Relaxed structures: amorphous As46Se29S20Te5

A learned potential made each cell by melting and quenching, and DFT then relaxed it at 0 K.

A cell of the glass, with its volume free (46 As, 20 S, 29 Se and 5 Te atoms), relaxed in r2SCAN+rVV10:
100
Lattice="14.102 0 0 0 14.102 0 0 0 14.102" pbc="T T T"
Te 6.64 11.526 0.642
Se 0.216 6.336 0.709
S 7.823 1.107 0.781
As 1.031 14.035 0.944
As 11.307 3.438 1.221
As 5.808 1.938 1.31
Se 8.687 7.781 1.273
Se 13.064 12.799 1.395
Se 12.061 9.102 1.477
As 0.436 4.145 1.627
As 12.09 6.644 1.593
As 2.675 12.203 1.606
As 0.913 10.416 1.786
As 8.268 13.201 1.798
S 10.964 1.425 2.231
S 5.198 7.199 2.155
As 9.837 9.629 2.207
Se 9.368 4.44 2.274
S 2.284 8.632 2.329
As 4.38 9.371 2.274
As 2.62 4.556 2.838
As 4.933 0.173 2.851
S 2.605 2.296 2.999
As 7.169 7.255 3.146
As 9.195 2.306 3.407
S 12.696 6.533 3.768
As 13.222 13.021 3.807
Se 6.961 13.484 3.826
As 13.328 4.392 3.85
As 7.088 9.695 3.961
Se 2.286 12.694 4.005
S 10.96 12.374 4.056
As 0.551 11.006 4.19
Se 5.788 3.639 4.257
S 4.924 9.721 4.487
As 4.208 1.825 4.565
Se 10.279 8.693 4.606
As 1.468 4.666 5.051
Se 1.638 7.028 5.335
As 10.49 2.874 5.441
As 11.059 10.932 5.712
S 8.942 4.523 5.868
As 8.314 9.116 6.085
S 5.712 6.446 6.282
As 13.715 2.046 6.486
S 8.96 11.273 6.507
S 9.75 1.086 6.594
As 5.43 4.205 6.569
As 7.523 1.389 6.669
Se 4.957 12.513 6.806
Se 12.429 5.195 7.033
As 12.887 7.591 7.157
Se 12.751 14.047 7.193
S 1.69 1.465 7.284
Se 1.315 11.894 7.375
As 7.726 3.692 7.556
As 2.344 7.367 7.61
As 4.876 0.545 7.937
Se 6.056 9.271 8.221
As 3.447 11.56 8.437
As 5.638 6.904 8.509
S 11.246 8.406 8.51
As 13.317 3.562 8.578
S 0.427 8.17 8.574
As 0.757 13.929 8.553
Te 2.385 4.94 8.689
Se 7.092 0.522 8.886
S 11.29 2.869 9.384
Se 7.826 6.197 9.365
S 10.414 13.637 9.889
Te 3.517 13.728 10.011
As 12.143 0.969 10.26
Se 4.811 3.15 10.259
As 8.476 8.314 10.29
As 5.191 9.95 10.413
Se 13.576 11.453 10.391
S 3.398 8.591 10.528
As 12.022 7.9 10.586
As 1.353 6.137 10.938
Se 7.648 12.109 11.045
Se 13.457 4.933 11.396
As 4.816 5.322 11.368
Te 11.659 10.316 11.596
As 9.022 14.047 11.591
Se 10.019 7.132 11.73
Se 6.696 8.703 11.949
As 6.234 2.455 12.106
Te 0.412 2.599 12.088
As 0.424 11.324 12.628
Se 2.795 5.23 12.677
Se 0.616 8.765 12.675
Se 2.892 11.385 12.654
As 12.226 1.443 12.759
As 2.976 8.956 12.796
S 0.941 13.952 12.829
Se 10.59 3.184 13.012
S 6.221 4.559 12.991
As 8.536 10.956 12.977
Se 10.096 12.844 13.442
Se 4.529 1.331 13.457

A cell of the glass, with its volume free (46 As, 20 S, 29 Se and 5 Te atoms), relaxed in r2SCAN+rVV10:
100
Lattice="14.1382 0 0 0 14.1382 0 0 0 14.1382" pbc="T T T"
S 10.593 0.676 0.025
As 9.96 2.811 0.408
S 0.404 5.832 0.368
S 3.822 6.682 0.573
As 2.78 10.203 1.207
As 3.503 1.551 1.313
As 2.252 5.122 1.328
As 5.039 11.214 1.351
As 6.102 3.356 1.686
Se 6.373 9.284 1.673
As 8.599 10.394 1.973
Se 1.554 0.565 2.421
Se 6.7 5.627 2.417
S 7.704 2.184 2.617
S 7.802 12.439 2.563
Se 12.876 2.346 2.859
As 10.455 2.567 2.853
Se 11.286 11.677 3.085
Se 10.382 4.974 3.162
As 4.179 2.828 3.312
S 1.394 7.556 3.334
As 3.513 8.349 3.51
As 3.174 13.241 3.485
Se 12.246 8.169 3.668
As 9.538 13.23 3.821
Se 8.814 9.153 4.026
Se 4.916 0.704 4.153
As 8.296 5.364 4.219
As 7.57 3.023 4.848
As 10.998 9.917 4.752
Te 4.948 6.718 5.019
As 0.033 7.933 5.122
As 12.88 2.342 5.244
As 1.215 2.109 5.492
Te 1.779 4.647 5.493
As 3.722 9.822 5.504
S 9.374 2.312 5.73
S 8.886 12.17 5.716
Se 2.489 13.064 5.781
Se 12.493 14.092 5.766
Se 13.586 5.699 5.865
As 1.486 10.849 5.938
Se 4.602 2.774 6.986
Se 3.578 7.905 6.988
S 6.571 13.835 7.116
As 8.883 13.814 7.269
S 8.882 9.294 7.605
As 6.595 9.182 7.654
Se 0.87 2.045 7.918
S 6.641 5.479 7.919
Se 10.075 6.149 7.855
As 12.019 0.081 8.195
As 0.343 13.845 8.249
S 11.828 3.213 8.286
As 4.491 4.777 8.311
As 5.751 1.252 8.519
Te 2.178 10.505 8.514
As 9.667 3.832 8.618
Se 11.488 11.941 8.71
S 4.032 13.949 8.92
As 9.126 12.176 9.143
As 6.615 7.289 9.284
As 9.126 7.797 9.316
Se 1.592 6.44 9.479
As 13.722 7.583 9.627
Te 5.881 10.813 9.647
As 12.436 4.648 9.94
Se 0.177 10.024 9.93
As 2.795 1.108 10.33
Se 9.192 0.098 10.521
S 4.573 3.983 10.479
S 0.934 13.934 10.487
As 10.437 3.768 11.038
As 6.786 4.028 11
As 6.897 0.119 11.228
Te 0.366 3.485 11.268
S 9.646 5.796 11.546
Se 3.783 8.837 11.721
S 13.401 7.105 11.892
As 6.144 9.423 11.894
As 3.281 12.236 11.91
S 9.642 10.638 12.068
As 1.162 5.97 12.214
S 3.611 0.3 12.326
As 11.835 0.822 12.286
Se 6.898 2.152 12.526
As 10.61 8.65 12.538
Se 12.735 12.733 12.636
Se 6.4 5.593 12.795
As 5.426 11.507 13.061
Se 7.123 13.112 13.388
As 13.555 2.296 13.472
As 8.705 5.691 13.621
As 2.583 8.271 13.741
As 10.855 11.691 13.742
Se 2.899 3.312 13.933
Se 11.945 4.017 13.888
Se 1.886 11.84 13.852
S 8.932 7.921 13.957
Se 12.155 9.692 14.101

A cell of the glass, with its volume free (46 As, 20 S, 29 Se and 5 Te atoms), relaxed in r2SCAN+rVV10:
100
Lattice="14.2301 0 0 0 14.2301 0 0 0 14.2301" pbc="T T T"
As 8.773 9.604 0.295
As 6.422 4.132 0.52
As 1.236 5.962 0.451
As 2.813 7.958 0.46
As 0.408 1.443 0.819
S 5.605 1.985 0.809
Se 13.077 3.288 0.801
As 1.259 11.956 0.761
Se 4.312 5.153 1.196
As 11.91 10.927 1.301
As 11.021 7.196 1.373
S 7.607 11.186 1.39
As 12.925 8.709 2.001
S 9.187 8.331 2.119
S 13.715 11.922 2.222
As 5.419 8.653 2.282
As 4.677 12.813 2.341
As 8.573 2.397 2.36
As 7.674 0.05 2.568
Se 1.542 2.388 2.737
Se 0.572 6.065 2.731
Se 2.666 11.528 2.665
As 13.847 3.808 3.017
Se 10.906 5.686 3.223
As 6.368 6.502 3.191
As 7.132 10.124 3.386
Se 9.554 13.064 3.354
Se 10.581 2.341 3.597
Se 4.175 0.468 3.803
S 6.896 3.066 3.777
Se 3.676 8.546 3.961
Se 5.679 11.795 4.277
As 12.41 8.986 4.458
As 6.432 0.975 4.559
As 4.275 6.287 4.579
S 12.625 0.041 4.792
Se 0.569 9.067 4.899
As 10.38 0.39 4.991
As 12.352 6.543 4.995
Se 7.534 7.253 5.214
As 13.163 12.311 5.827
Se 1.194 13.117 5.928
Se 3.242 2.219 6.378
As 5.524 7.208 6.538
Se 7.811 13.255 6.785
S 11.716 2.974 6.927
As 13.76 1.997 7.04
Te 10.554 6.765 6.968
S 9.949 10.694 7.008
As 2.4 4.296 7.158
As 0.598 9.451 7.299
S 2.737 10.175 7.442
S 8.548 2.576 7.481
As 6.897 1.005 7.84
Te 6.088 4.928 7.768
S 3.966 13.378 7.864
As 10.425 1.399 7.955
As 11.998 12.963 8.015
Se 0.897 7.184 8.072
As 1.988 12.254 8.056
As 11.448 9.582 8.336
As 2.816 1.081 8.453
Se 0.649 3.525 8.649
S 6.83 10.599 8.618
As 8.719 11.896 8.565
As 7.709 8.518 8.71
As 12.066 5.545 8.766
Se 13.452 0.453 8.911
As 3.878 4.67 9.166
S 12.559 11.336 9.477
As 13.449 7.298 9.84
Se 4.318 2.435 9.885
Se 7.376 0.325 10.118
S 10.638 1.75 10.216
Te 9.815 8.923 10.312
Se 6.247 7.67 10.408
As 8.548 2.434 10.604
Te 10.722 5.511 11.009
As 5.067 12.365 11.337
S 12.647 4.016 11.377
As 0.108 5.524 11.434
Se 2.838 13.342 11.516
As 6.708 9.538 11.876
S 4.618 10.337 12.274
Se 9.242 12.699 12.343
As 11.679 12.961 12.306
Se 6.091 4.65 12.432
S 3.45 7.267 12.593
As 5.332 1.323 12.919
Se 8.798 2.318 13.004
As 3.731 5.056 13.053
S 1.7 2.061 13.245
Se 12.467 10.83 13.17
Se 6.097 13.291 13.342
Se 13.623 6.78 13.355
As 3.132 0.353 13.593
Te 1.186 9.707 13.631
S 7.113 8.252 13.706
As 9.31 0.148 14.028
S 11.584 14.22 14.188

A cell of the glass, with its volume free (46 As, 20 S, 29 Se and 5 Te atoms), relaxed in r2SCAN+rVV10:
100
Lattice="14.1622 0 0 0 14.1622 0 0 0 14.1622" pbc="T T T"
As 12.123 6.502 0.286
As 1.388 2.092 0.358
As 9.561 4.332 0.715
As 4.214 4.415 0.724
As 1.693 11.796 0.683
S 3.463 13.154 1.195
Se 11.87 12.973 1.269
Se 14.15 3.822 1.398
Se 8.038 10.052 1.392
S 8.3 14.151 1.526
As 0.337 8.489 1.617
Se 3.319 2.382 1.702
As 6.483 4.018 1.679
As 7.086 6.469 1.715
Se 4.945 7.617 1.767
Se 5.18 11.988 1.898
Se 2.25 9.947 2.071
As 13.34 0.199 2.484
As 9.811 12.881 2.685
As 11.554 1.822 3.085
Se 12.766 9.114 3.164
Te 11.296 5.724 3.462
As 6.821 9.824 3.487
Se 1.272 6.762 4.12
S 10.164 0.38 4.16
As 7.329 6.443 4.194
As 4.633 0.085 4.421
S 4.238 4.48 4.388
As 8.703 8.487 4.434
S 13.508 13.294 4.516
As 9.225 4.791 4.627
Se 7.365 11.928 4.652
S 12.594 2.581 4.942
S 3.812 12.181 4.91
As 13.385 7.708 5.034
Se 2.667 1.061 5.36
Te 7.3 2.51 5.5
Se 10.739 11.082 5.502
As 2.585 4.135 5.92
As 13.437 0.798 6.046
Se 0.096 9.791 6.071
As 5.465 5.167 6.175
As 2.139 6.549 6.378
Se 4.359 7.367 6.377
As 2.292 12.984 6.367
Te 6.312 0.275 6.545
As 8.612 11.261 6.621
Se 7.952 8.941 6.683
Se 9.724 5.64 6.834
Se 2.981 10.258 7.098
As 12.079 12.015 7.296
Se 11.424 0.186 7.381
S 4.083 3.955 7.589
Te 0.129 3.651 8.072
As 1.103 9.012 8.095
As 4.891 11.247 8.197
As 7.998 4.765 8.335
Se 3.812 13.456 8.303
S 9.219 2.928 8.844
As 13.808 6.089 8.952
Se 10.76 11.185 9.157
As 12.194 9.217 9.399
Se 6.101 1.574 9.715
S 0.009 10.319 9.677
As 12.364 2.919 9.753
As 9.328 14.078 9.935
S 3.718 8.45 10.109
Se 1.679 5.998 10.24
Se 7.027 9.243 10.192
Se 8.572 6.117 10.271
Se 12.064 5.241 10.434
As 6.296 6.96 10.532
S 7.662 12.594 10.465
As 4.873 10.341 10.56
As 12.771 13.713 10.6
As 8.256 2.079 10.725
As 1.706 1.743 10.793
As 5.779 13.739 11.038
As 1.645 12.457 11.357
As 1.872 8.111 11.488
S 11.395 8.873 11.518
As 13.514 1.697 11.601
S 10.767 13.957 11.684
S 2.62 0.179 12.184
S 13.738 12.584 12.322
Te 4.549 3.489 12.468
As 1.958 3.552 12.504
As 13.129 7.876 12.551
S 6.371 6.845 12.84
S 2.564 11.037 12.85
Se 6.487 0.545 13.13
S 2.757 7.039 13.302
Se 11.02 2.975 13.496
As 13 4.331 13.511
As 4.712 8.227 13.568
Se 9.887 6.45 13.715
As 8.134 13.055 13.74
S 7.629 3.684 13.909
Se 13.395 9.76 14.064
As 6.435 11.21 14.146

A cell of the glass, with its volume free (46 As, 20 S, 29 Se and 5 Te atoms), relaxed in r2SCAN+rVV10:
100
Lattice="14.0252 0 0 0 14.0252 0 0 0 14.0252" pbc="T T T"
As 13.429 2.748 0.231
As 2.031 9.16 0.409
S 6.027 12.183 0.372
Se 0.287 5.011 0.538
S 10.264 11.962 0.711
S 13.869 9.061 0.916
As 4.759 13.97 1.013
S 7.711 8.32 1.053
As 4.907 10.423 1.254
Se 2.667 11.279 1.42
As 11.341 13.683 1.711
Se 13.607 12.72 1.916
As 1.746 1.019 2.028
S 10.444 4.408 2.038
Se 3.261 3.06 2.114
As 2.077 7.376 2.257
As 9.533 2.348 2.535
As 13.793 2.339 2.693
As 1.258 4.388 2.656
As 8.767 9.479 2.729
Te 4.627 6.862 2.855
S 10.627 8.125 2.94
S 5.717 0.396 3.057
As 8.711 5.411 3.076
As 7.121 12.644 3.14
S 7.705 3.395 3.448
Se 5.646 10.747 3.554
Se 10.419 13.266 3.919
S 13.125 6.305 4.278
Se 1.807 8.711 4.284
As 13.584 12.681 4.328
As 11.009 1.576 4.51
As 4.776 3.95 4.512
As 2.08 12.604 4.453
S 12.909 10.475 4.65
Se 7.859 8.519 4.761
As 11.92 4.556 4.923
Se 1.922 0.857 4.98
As 4.034 8.095 5.09
As 10.214 7.978 5.174
Se 9.748 5.568 5.446
Se 7.596 12.929 5.504
Se 2.697 4.399 5.586
Se 5.918 5.466 6.231
Se 9.516 2.141 6.292
As 0.289 6.616 6.256
Te 5.801 2.051 6.501
As 5.479 13.38 6.535
As 3.698 6.239 6.779
Te 1.844 11.268 6.786
As 13.186 10.555 6.858
Se 13.306 4.574 7.168
Se 12.69 13.547 7.233
Se 12.936 8.214 7.458
As 8.603 10.225 7.648
As 0.884 13.73 7.824
As 11.172 2.182 8.106
S 5.087 10.024 8.141
Se 3.993 2.091 8.33
Te 8.392 7.817 8.731
Se 6.512 13.31 8.718
As 0.992 4.487 9.186
As 6.816 10.951 9.236
Se 9.841 3.859 9.312
Se 10.346 10.816 9.265
Se 10.493 0.252 9.374
As 4.194 4.11 9.609
S 1.214 6.705 9.572
As 3.359 10.274 9.657
As 3.25 12.806 9.818
Se 0.856 12.882 10.103
As 11.677 5.265 10.184
As 8.664 1.293 10.549
As 10.152 8.757 10.486
S 13.396 3.848 10.642
Se 6.439 4.064 10.57
As 4.25 7.574 11.195
Te 2.937 2.669 11.428
Se 0.503 9.286 11.362
As 5.079 1.045 11.475
S 4.357 9.794 11.645
As 0.605 6.898 11.707
Se 8.035 13.235 11.726
S 3.958 13.12 11.926
S 8.875 9.605 12.183
As 9.059 6.165 12.283
S 11.148 5.314 12.42
S 6.021 7.151 12.517
As 10.962 12.339 12.553
As 9.725 2.058 12.711
As 5.722 4.895 12.743
Se 11.666 0.625 12.756
Se 2.741 6.507 12.805
S 13.216 11.861 12.815
As 12.83 9.665 12.99
As 5.946 1.681 13.73
As 8.126 0.456 13.797
S 1.132 1.394 13.775
Se 7.88 4.686 13.796
As 9.563 8.149 13.793

A cell of the glass, with its volume free (46 As, 20 S, 29 Se and 5 Te atoms), relaxed in r2SCAN+rVV10:
100
Lattice="14.1349 0 0 0 14.1349 0 0 0 14.1349" pbc="T T T"
As 6.716 5.605 0.281
S 11.783 6.705 0.495
As 8.627 2.735 0.625
Se 10.935 10.231 0.622
As 2.62 3.053 0.702
S 1.068 5.846 0.758
As 12.811 8.714 0.88
Se 3.51 0.786 0.987
As 13.534 4.343 1.008
As 7.232 8.916 1.052
As 5.107 7.61 1.177
Se 12.134 13.847 1.294
As 0.353 13.205 1.392
S 0.68 2.498 1.653
Se 4.471 11.437 1.837
S 7.721 4.427 1.885
S 0.412 11.103 2.181
Se 3.969 4.19 2.356
As 6.637 12.126 2.657
As 11.286 6.541 2.761
Se 8.247 7.793 2.954
Se 9.389 13.689 3.13
Se 12.53 8.554 3.262
Te 10.895 3.215 3.405
As 12.98 4.85 3.407
Te 4.993 7.469 3.691
Se 0.75 14.033 3.665
As 11.742 14.071 3.682
As 6.09 0.184 3.774
As 2.331 7.078 3.778
As 8.88 9.927 3.932
As 3.762 2.594 4.135
As 0.266 11.786 4.419
Se 6.673 10.709 4.542
Se 11.988 11.899 4.708
As 8.245 0.603 4.968
S 1.963 8.966 4.991
Se 1.755 3.495 5.157
S 5.372 3.612 5.381
As 10.421 7.3 5.627
Se 4.686 13.703 5.596
As 9.785 3.672 5.821
As 2.619 5.632 5.827
Se 8.575 5.738 5.854
S 9.221 9.152 6.032
Se 0.426 6.184 6.586
S 11.739 4.416 6.654
S 12.835 9.183 6.733
As 13.534 1.782 6.763
Te 0.976 13.751 6.814
Te 8.398 12.931 6.91
As 0.916 8.501 7.05
As 4.722 2.886 7.464
Se 11.632 0.662 7.744
As 5.975 13.53 7.673
As 11.76 7.497 7.765
S 4.07 7.784 7.93
Se 3.472 11.124 7.947
Se 6.718 1.686 8.056
Se 0.232 3.041 8.637
Se 5.569 4.725 8.782
Te 14.06 12.223 8.864
As 11.509 4.368 8.952
As 3.465 5.906 9.098
Se 10.301 8.729 9.23
S 6.597 9.634 9.195
As 10.554 2.11 9.327
S 9.386 5.173 9.377
As 4.335 9.434 9.443
Se 2.975 0.276 9.49
Se 0.197 7.194 9.786
As 2.352 12.067 9.872
S 10.015 12.924 10.255
As 14.052 1.52 10.503
As 10.116 6.829 10.758
Se 6.436 12.861 10.814
As 2.967 3.205 10.867
As 7.332 10.625 11.095
As 8.437 0.033 11.324
Se 11.828 2.106 11.385
As 4.328 6.599 11.391
As 4.159 1.052 11.475
Se 7.905 7.376 11.588
As 13.187 7.903 11.663
S 0.94 2.981 11.918
Se 13.524 10.341 11.992
As 11.15 12.862 12.265
As 7.07 4.02 12.379
S 3.958 4.574 12.398
As 11.125 10.366 12.352
As 0.824 6.305 12.533
Se 2.623 7.874 12.511
Se 5.597 9.932 12.69
S 9.29 3.941 12.929
S 3.006 12.144 13.037
As 2.421 0.188 13.066
S 9.185 13.368 13.332
S 6.704 2.167 13.628
As 5.143 12.103 13.758
As 8.552 7.193 13.934
